Relaxed structures from a DFT study of MeNHNH2 adsorbed on hydroxylated α-Al2O3(0001), with 15.3 bridging OH per nm²

They can include metastable forms and reference structures, such as a clean host or a free molecule. Learned potentials proposed many of the starting structures, and made any amorphous part.

The free adsorbate (CH6N2), relaxed in r2SCAN+rVV10:
9
CH6N2
C -0.971 -0.084 -0.039
N 0.242 0.109 0.735
N 1.419 0.21 -0.062
H -1.191 0.825 -0.603
H -0.904 -0.921 -0.754
H -1.805 -0.274 0.639
H 0.385 -0.677 1.356
H 1.33 -0.361 -0.905
H 1.496 1.173 -0.367

A slab (Al49CH27N2O84), relaxed in r2SCAN+rVV10 with the first 35 atoms held:
163
Lattice="12.5758 0 0 -6.2879 10.891 0 0 0 28" pbc="T T F"
Al 0.001 0 5
Al 8.085 1.556 5
Al 3.594 3.112 5
Al -0.897 4.668 5
Al 7.187 6.224 5
Al 2.696 7.78 5
Al -1.796 9.335 5
O 11.002 0.59 5.137
O 1.299 1.069 5.137
O 3.871 1.453 5.137
O 6.511 2.146 5.137
O 9.383 2.625 5.137
O -0.621 3.009 5.137
O 2.019 3.702 5.137
O 4.892 4.181 5.137
O 7.464 4.565 5.137
O -2.472 5.258 5.137
O 0.401 5.737 5.137
O 2.972 6.121 5.137
O 5.612 6.814 5.137
O -4.091 7.293 5.137
O -1.519 7.677 5.137
O 1.121 8.369 5.137
O 3.994 8.848 5.137
O 6.565 9.233 5.137
O -3.37 9.925 5.137
O -0.498 10.404 5.137
O 2.074 10.789 5.137
Al 5.391 1.038 6.002
Al 0.899 2.594 6.002
Al 8.984 4.149 6.002
Al 4.492 5.705 6.002
Al 0.001 7.261 6.002
Al -4.49 8.817 6.002
Al 3.594 10.373 6.002
Al 2.696 0.52 6.28
Al 10.78 2.075 6.281
Al 6.289 3.631 6.28
Al 1.797 5.187 6.282
Al -2.694 6.742 6.28
Al 5.39 8.299 6.281
Al 0.899 9.854 6.28
O 4.275 0.065 7.28
O 6.788 0.56 7.276
O 9.599 0.932 7.279
O -0.217 1.621 7.282
O 2.297 2.115 7.278
O 5.106 2.489 7.278
O 7.867 3.177 7.279
O 10.382 3.671 7.277
O 0.613 4.044 7.281
O 3.376 4.733 7.281
O 5.89 5.227 7.278
O 8.699 5.601 7.277
O -1.113 6.289 7.28
O 1.4 6.782 7.279
O 4.208 7.157 7.28
O 6.97 7.845 7.281
O -3.092 8.338 7.278
O -0.282 8.712 7.279
O 2.48 9.399 7.279
O 4.993 9.895 7.279
O -4.774 10.268 7.279
Al 0.001 0 8.149
Al 7.189 6.221 8.149
Al -1.793 9.333 8.149
Al 8.086 1.555 8.15
Al 3.593 3.11 8.15
Al -0.899 4.666 8.155
Al 2.696 7.779 8.151
Al 5.389 1.038 8.609
Al 0.89 2.596 8.613
Al 8.982 4.148 8.611
Al 4.488 5.706 8.611
Al -0.001 7.259 8.612
Al -4.492 8.816 8.609
Al 3.591 10.377 8.613
O 8.354 0.116 9.455
O 11.187 0.476 9.477
O 1.115 0.964 9.464
O 3.87 1.677 9.462
O 6.693 2.032 9.466
O 9.193 2.519 9.459
O -0.628 3.228 9.471
O 2.202 3.589 9.471
O 4.705 4.076 9.466
O 7.462 4.789 9.461
O -2.288 5.149 9.461
O 0.214 5.631 9.468
O 2.972 6.346 9.466
O 5.796 6.701 9.469
O 8.298 7.188 9.465
O -1.52 7.9 9.463
O 1.306 8.257 9.47
O 3.809 8.747 9.469
O 6.566 9.454 9.462
O -3.185 9.812 9.466
O -0.685 10.3 9.465
Al 2.701 0.518 10.379
Al 10.765 2.072 10.416
Al 6.292 3.626 10.383
Al 1.796 5.187 10.391
Al -2.692 6.738 10.382
Al 5.391 8.296 10.38
Al 0.899 9.853 10.382
Al 12.561 0.016 10.714
Al 8.069 1.571 10.719
Al 3.572 3.135 10.721
Al -0.925 4.68 10.728
Al 7.165 6.24 10.72
Al 2.674 7.803 10.724
Al -1.818 9.353 10.72
O 6.937 0.442 11.61
H 4.829 0.597 11.646
O 9.599 1.105 11.565
O -0.392 1.542 11.626
O 2.453 1.997 11.613
H 0.35 2.173 11.606
O 5.113 2.655 11.568
O 7.661 3.097 11.624
O 10.516 3.564 11.595
H 8.426 3.699 11.638
O 0.623 4.21 11.567
O 3.173 4.654 11.631
O 6.042 5.109 11.612
O 8.706 5.77 11.566
O -1.321 6.208 11.628
O 1.551 6.669 11.614
H -0.566 6.82 11.648
O 4.217 7.329 11.571
O 6.77 7.765 11.628
O -2.94 8.221 11.611
H 7.533 8.368 11.637
O -0.277 8.878 11.567
O 2.275 9.327 11.631
O 5.169 9.775 11.635
H 3.013 9.96 11.647
O -4.758 10.43 11.561
O -2.215 10.877 11.628
H 3.927 5.268 11.651
H 7.356 0.155 12.426
H 2.873 1.7 12.424
H 6.457 4.813 12.426
H 1.949 6.374 12.436
H -2.53 7.924 12.427
H 5.644 9.432 12.398
H 9.671 1.361 12.509
H 5.28 2.928 12.469
H -1.821 3.375 12.511
H 0.763 4.452 12.482
H 8.876 6.03 12.47
H 4.375 7.614 12.471
H -0.111 9.151 12.468
H -4.577 10.688 12.464
H -0.819 1.837 13.458
H 4.277 10.496 14.14
N 11.239 2.254 14.24
N 9.976 1.592 14.281
C 10.02 0.247 14.835
H 9.338 2.182 14.801
H 2.714 10.751 14.923
H -0.819 2.089 15.104
H 10.504 0.204 15.822

A slab (Al49CH27N2O84), relaxed in r2SCAN+rVV10 with the first 35 atoms held:
163
Lattice="12.5758 0 0 -6.2879 10.891 0 0 0 28" pbc="T T F"
Al 0.001 0 5
Al 8.085 1.556 5
Al 3.594 3.112 5
Al -0.897 4.668 5
Al 7.187 6.224 5
Al 2.696 7.78 5
Al -1.796 9.335 5
O 11.002 0.59 5.137
O 1.299 1.069 5.137
O 3.871 1.453 5.137
O 6.511 2.146 5.137
O 9.383 2.625 5.137
O -0.621 3.009 5.137
O 2.019 3.702 5.137
O 4.892 4.181 5.137
O 7.464 4.565 5.137
O -2.472 5.258 5.137
O 0.401 5.737 5.137
O 2.972 6.121 5.137
O 5.612 6.814 5.137
O -4.091 7.293 5.137
O -1.519 7.677 5.137
O 1.121 8.369 5.137
O 3.994 8.848 5.137
O 6.565 9.233 5.137
O -3.37 9.925 5.137
O -0.498 10.404 5.137
O 2.074 10.789 5.137
Al 5.391 1.038 6.002
Al 0.899 2.594 6.002
Al 8.984 4.149 6.002
Al 4.492 5.705 6.002
Al 0.001 7.261 6.002
Al -4.49 8.817 6.002
Al 3.594 10.373 6.002
Al 2.696 0.519 6.281
Al 10.78 2.075 6.281
Al 6.289 3.631 6.28
Al 1.797 5.187 6.282
Al -2.694 6.742 6.281
Al 5.39 8.298 6.282
Al 0.899 9.854 6.28
O 4.275 0.065 7.281
O 6.789 0.559 7.278
O 9.599 0.933 7.279
O -0.215 1.62 7.28
O 2.298 2.115 7.279
O 5.107 2.489 7.279
O 7.868 3.177 7.281
O 10.381 3.671 7.277
O 0.616 4.044 7.279
O 3.377 4.733 7.281
O 5.89 5.227 7.278
O 8.699 5.601 7.279
O -1.115 6.289 7.28
O 1.399 6.782 7.278
O 4.207 7.156 7.282
O 6.969 7.845 7.282
O -3.093 8.338 7.279
O -0.284 8.712 7.277
O 2.48 9.401 7.28
O 4.993 9.894 7.279
O -4.774 10.268 7.28
Al 8.088 1.554 8.15
Al 3.594 3.112 8.148
Al -1.794 9.333 8.15
Al 0.002 0 8.151
Al -0.896 4.666 8.152
Al 7.187 6.222 8.15
Al 2.694 7.778 8.155
Al 5.389 1.037 8.609
Al 0.897 2.598 8.614
Al 8.983 4.15 8.61
Al 4.484 5.707 8.613
Al 0 7.259 8.612
Al -4.494 8.817 8.612
Al 3.592 10.371 8.612
O 8.361 0.121 9.463
O 11.186 0.477 9.469
O 1.114 0.966 9.468
O 3.87 1.675 9.462
O 6.696 2.033 9.466
O 9.196 2.52 9.466
O -0.628 3.228 9.456
O 2.205 3.59 9.475
O 4.709 4.075 9.464
O 7.463 4.789 9.463
O -2.29 5.144 9.468
O 0.211 5.628 9.461
O 2.967 6.34 9.471
O 5.795 6.7 9.472
O 8.298 7.188 9.467
O -1.52 7.901 9.463
O 1.305 8.262 9.459
O 3.807 8.743 9.469
O 6.564 9.456 9.466
O -3.187 9.813 9.469
O -0.685 10.3 9.466
Al 2.696 0.517 10.383
Al 10.781 2.074 10.384
Al 6.294 3.629 10.379
Al 1.784 5.186 10.417
Al -2.69 6.738 10.384
Al 5.389 8.297 10.39
Al 0.901 9.85 10.382
Al 12.555 0.023 10.723
Al 8.064 1.574 10.72
Al 3.579 3.124 10.712
Al -0.914 4.683 10.724
Al 7.166 6.246 10.722
Al 2.667 7.791 10.727
Al -1.819 9.354 10.72
O 6.942 0.442 11.613
H 4.83 0.595 11.642
O 9.605 1.098 11.568
O -0.421 1.545 11.629
O 2.463 2 11.623
H 0.322 2.173 11.647
O 5.122 2.649 11.561
O 7.666 3.097 11.629
O -2.044 3.553 11.613
H 8.423 3.708 11.647
O 0.619 4.214 11.568
O 3.207 4.653 11.623
O 6.047 5.107 11.616
H 3.95 5.282 11.601
O 8.706 5.767 11.569
O -1.32 6.21 11.626
O 1.53 6.676 11.588
H -0.553 6.809 11.636
O 4.214 7.322 11.571
O 6.766 7.765 11.632
O -2.94 8.221 11.613
O -0.278 8.884 11.568
O 2.272 9.32 11.629
O 5.145 9.779 11.615
H 3.027 9.932 11.646
O -4.767 10.439 11.571
O -2.216 10.877 11.629
H 7.52 8.379 11.65
H 7.357 0.145 12.426
H 2.898 1.682 12.419
H -1.628 3.268 12.431
H 6.472 4.806 12.422
H -2.522 7.925 12.425
H 5.552 9.485 12.433
H 9.773 1.371 12.469
H 5.303 2.907 12.463
H 0.706 4.407 12.519
H 8.873 6.042 12.47
H 1.76 6.49 12.51
H 4.349 7.593 12.479
H -0.111 9.156 12.47
H -4.607 10.718 12.472
H 2.756 4.998 13.397
N 2.265 5.476 14.16
N 1.046 4.76 14.352
H 0.381 5.376 14.806
H 1.185 3.952 14.962
H 4.048 6.012 15.078
C 3.089 5.567 15.35
H 3.281 4.587 15.816
H 2.611 6.209 16.094

A slab (Al49CH27N2O84), relaxed in r2SCAN+rVV10 with the first 35 atoms held:
163
Lattice="12.5758 0 0 -6.2879 10.891 0 0 0 28" pbc="T T F"
Al 0.001 0 5
Al 8.085 1.556 5
Al 3.594 3.112 5
Al -0.897 4.668 5
Al 7.187 6.224 5
Al 2.696 7.78 5
Al -1.796 9.335 5
O 11.002 0.59 5.137
O 1.299 1.069 5.137
O 3.871 1.453 5.137
O 6.511 2.146 5.137
O 9.383 2.625 5.137
O -0.621 3.009 5.137
O 2.019 3.702 5.137
O 4.892 4.181 5.137
O 7.464 4.565 5.137
O -2.472 5.258 5.137
O 0.401 5.737 5.137
O 2.972 6.121 5.137
O 5.612 6.814 5.137
O -4.091 7.293 5.137
O -1.519 7.677 5.137
O 1.121 8.369 5.137
O 3.994 8.848 5.137
O 6.565 9.233 5.137
O -3.37 9.925 5.137
O -0.498 10.404 5.137
O 2.074 10.789 5.137
Al 5.391 1.038 6.002
Al 0.899 2.594 6.002
Al 8.984 4.149 6.002
Al 4.492 5.705 6.002
Al 0.001 7.261 6.002
Al -4.49 8.817 6.002
Al 3.594 10.373 6.002
Al 2.696 0.519 6.28
Al 10.78 2.075 6.281
Al 6.289 3.631 6.28
Al 1.797 5.187 6.282
Al -2.694 6.742 6.281
Al 5.39 8.299 6.282
Al 0.899 9.854 6.28
O 4.275 0.065 7.281
O 6.789 0.559 7.278
O 9.599 0.933 7.279
O -0.215 1.62 7.28
O 2.298 2.115 7.279
O 5.106 2.489 7.279
O 7.868 3.177 7.281
O 10.381 3.671 7.277
O 0.616 4.044 7.279
O 3.377 4.733 7.281
O 5.89 5.227 7.278
O 8.699 5.601 7.279
O -1.115 6.289 7.279
O 1.399 6.782 7.277
O 4.207 7.156 7.282
O 6.969 7.845 7.282
O -3.093 8.338 7.279
O -0.284 8.713 7.277
O 2.48 9.401 7.279
O 4.993 9.894 7.279
O -4.774 10.268 7.28
Al 8.088 1.554 8.149
Al 3.593 3.112 8.148
Al -1.794 9.333 8.149
Al 0.002 0 8.151
Al -0.896 4.666 8.152
Al 7.187 6.222 8.15
Al 2.694 7.778 8.154
Al 5.389 1.037 8.609
Al 0.897 2.598 8.614
Al 8.982 4.15 8.61
Al 4.484 5.708 8.613
Al -0.001 7.259 8.612
Al -4.494 8.817 8.611
Al 3.592 10.371 8.611
O 8.361 0.121 9.463
O 11.186 0.477 9.469
O 1.113 0.967 9.468
O 3.87 1.675 9.462
O 6.696 2.033 9.466
O 9.196 2.52 9.466
O -0.628 3.228 9.456
O 2.205 3.59 9.475
O 4.709 4.075 9.464
O 7.463 4.789 9.463
O -2.29 5.144 9.468
O 0.21 5.628 9.461
O 2.967 6.34 9.471
O 5.794 6.7 9.472
O 8.298 7.188 9.467
O -1.52 7.901 9.463
O 1.305 8.263 9.458
O 3.807 8.743 9.469
O 6.564 9.456 9.466
O -3.188 9.813 9.469
O -0.685 10.301 9.465
Al 2.696 0.517 10.383
Al 10.781 2.074 10.384
Al 6.294 3.629 10.379
Al 1.783 5.186 10.418
Al -2.69 6.738 10.384
Al 5.388 8.297 10.389
Al 0.9 9.851 10.382
Al 12.554 0.023 10.723
Al 8.064 1.574 10.72
Al 3.578 3.125 10.712
Al -0.914 4.683 10.723
Al 7.166 6.245 10.721
Al 2.666 7.792 10.727
Al -1.819 9.354 10.72
O 6.942 0.442 11.613
H 4.83 0.596 11.642
O 9.605 1.098 11.567
O -0.421 1.545 11.629
O 2.462 2 11.623
H 0.322 2.173 11.647
O 5.122 2.649 11.56
O 7.665 3.097 11.629
O -2.044 3.553 11.613
H 8.422 3.708 11.647
O 0.618 4.214 11.568
O 3.206 4.652 11.624
O 6.047 5.107 11.615
H 3.949 5.282 11.602
O 8.706 5.767 11.57
O -1.32 6.21 11.626
O 1.53 6.677 11.586
H -0.553 6.809 11.635
O 4.214 7.322 11.571
O 6.766 7.765 11.632
O -2.94 8.221 11.613
O -0.278 8.884 11.568
O 2.272 9.32 11.629
O 5.145 9.779 11.615
H 3.027 9.932 11.646
O -4.767 10.439 11.571
O -2.216 10.877 11.629
H 7.52 8.379 11.65
H 7.357 0.145 12.426
H 2.896 1.683 12.419
H -1.63 3.268 12.431
H 6.471 4.806 12.422
H -2.521 7.924 12.425
H 5.553 9.484 12.433
H 9.773 1.37 12.469
H 5.303 2.907 12.463
H 0.705 4.408 12.518
H 8.871 6.044 12.47
H 1.758 6.493 12.51
H 4.349 7.596 12.478
H -0.112 9.158 12.469
H -4.607 10.718 12.471
H 2.752 5.009 13.403
N 2.254 5.497 14.155
N 1.037 4.78 14.351
H 0.366 5.402 14.788
H 1.174 3.984 14.976
H 4.032 6.049 15.074
C 3.07 5.611 15.348
H 3.258 4.639 15.834
H 2.588 6.268 16.076

A slab (Al49CH27N2O84), relaxed in r2SCAN+rVV10 with the first 35 atoms held:
163
Lattice="12.5758 0 0 -6.2879 10.891 0 0 0 28" pbc="T T F"
Al 0.001 0 5
Al 8.085 1.556 5
Al 3.594 3.112 5
Al -0.897 4.668 5
Al 7.187 6.224 5
Al 2.696 7.78 5
Al -1.796 9.335 5
O 11.002 0.59 5.137
O 1.299 1.069 5.137
O 3.871 1.453 5.137
O 6.511 2.146 5.137
O 9.383 2.625 5.137
O -0.621 3.009 5.137
O 2.019 3.702 5.137
O 4.892 4.181 5.137
O 7.464 4.565 5.137
O -2.472 5.258 5.137
O 0.401 5.737 5.137
O 2.972 6.121 5.137
O 5.612 6.814 5.137
O -4.091 7.293 5.137
O -1.519 7.677 5.137
O 1.121 8.369 5.137
O 3.994 8.848 5.137
O 6.565 9.233 5.137
O -3.37 9.925 5.137
O -0.498 10.404 5.137
O 2.074 10.789 5.137
Al 5.391 1.038 6.002
Al 0.899 2.594 6.002
Al 8.984 4.149 6.002
Al 4.492 5.705 6.002
Al 0.001 7.261 6.002
Al -4.49 8.817 6.002
Al 3.594 10.373 6.002
Al 2.695 0.52 6.281
Al 10.78 2.075 6.281
Al 6.289 3.631 6.281
Al 1.798 5.187 6.281
Al -2.694 6.742 6.28
Al 5.39 8.299 6.281
Al 0.899 9.854 6.281
O 4.276 0.065 7.281
O 6.789 0.559 7.279
O 9.598 0.932 7.279
O -0.216 1.62 7.279
O 2.298 2.115 7.277
O 5.107 2.489 7.279
O 7.868 3.177 7.282
O 10.38 3.672 7.277
O 0.615 4.045 7.277
O 3.377 4.733 7.28
O 5.891 5.227 7.278
O 8.699 5.601 7.279
O -1.116 6.29 7.278
O 1.399 6.783 7.279
O 4.208 7.156 7.28
O 6.97 7.845 7.28
O -3.092 8.338 7.279
O -0.283 8.712 7.28
O 2.478 9.4 7.282
O 4.992 9.894 7.279
O -4.774 10.268 7.279
Al -0.897 4.667 8.146
Al 7.187 6.222 8.148
Al -1.794 9.334 8.149
Al 0.001 0 8.152
Al 8.088 1.555 8.152
Al 3.594 3.11 8.152
Al 2.696 7.777 8.154
Al 5.388 1.039 8.611
Al 0.895 2.594 8.612
Al 8.982 4.149 8.612
Al 4.486 5.705 8.613
Al -0.001 7.26 8.61
Al -4.494 8.82 8.61
Al 3.592 10.373 8.613
O 8.361 0.12 9.466
O 11.185 0.478 9.47
O 1.114 0.964 9.464
O 3.871 1.676 9.464
O 6.695 2.033 9.47
O 9.195 2.519 9.467
O -0.631 3.228 9.452
O 2.205 3.587 9.465
O 4.707 4.076 9.466
O 7.465 4.79 9.466
O -2.291 5.151 9.468
O 0.21 5.631 9.458
O 2.968 6.342 9.467
O 5.795 6.702 9.468
O 8.299 7.191 9.466
O -1.518 7.899 9.469
O 1.302 8.255 9.473
O 3.805 8.743 9.468
O 6.564 9.456 9.464
O -3.186 9.813 9.469
O -0.683 10.3 9.467
Al 2.696 0.519 10.386
Al 10.78 2.074 10.4
Al 6.29 3.629 10.386
Al 1.788 5.176 10.399
Al -2.695 6.74 10.383
Al 5.389 8.299 10.386
Al 0.903 9.851 10.387
Al 12.555 0.026 10.722
Al 8.064 1.577 10.724
Al 3.571 3.134 10.723
Al -0.91 4.671 10.708
Al 7.161 6.245 10.716
Al 2.671 7.792 10.728
Al -1.817 9.358 10.718
O 6.943 0.44 11.617
H 4.821 0.604 11.649
O 9.601 1.1 11.577
O -0.423 1.542 11.626
O 2.452 1.996 11.611
O 5.114 2.655 11.569
O 7.663 3.099 11.63
O -2.053 3.561 11.594
O 0.621 4.215 11.553
O 3.177 4.655 11.63
O 6.044 5.11 11.613
H 3.929 5.271 11.643
O 8.701 5.784 11.588
O -1.31 6.205 11.634
O 1.543 6.665 11.611
H -0.546 6.811 11.635
O 4.217 7.322 11.569
O 6.765 7.766 11.629
O -2.935 8.221 11.615
H 7.511 8.389 11.645
O -0.28 8.882 11.582
O 2.274 9.318 11.632
O 5.143 9.78 11.609
O -4.768 10.433 11.569
O -2.216 10.876 11.63
H 0.308 2.182 11.662
H 8.425 3.704 11.652
H 3.028 9.931 11.651
H 7.367 0.154 12.43
H 2.857 1.712 12.433
H 6.46 4.815 12.427
H 1.913 6.327 12.43
H -2.509 7.945 12.43
H 5.54 9.495 12.435
H 9.78 1.384 12.473
H 5.279 2.927 12.471
H -1.724 3.377 12.481
H 0.726 4.448 12.495
H 8.794 6.15 12.467
H 4.382 7.583 12.474
H -0.133 9.214 12.467
H -4.609 10.716 12.469
H -1.342 5.335 13.436
N -1.046 4.743 14.217
H 0.518 6.965 14.197
N 0.373 4.889 14.305
H 0.718 4.115 14.859
C 0.798 6.159 14.878
H 1.886 6.159 14.984
H -1.487 5.102 15.066
H 0.348 6.357 15.863
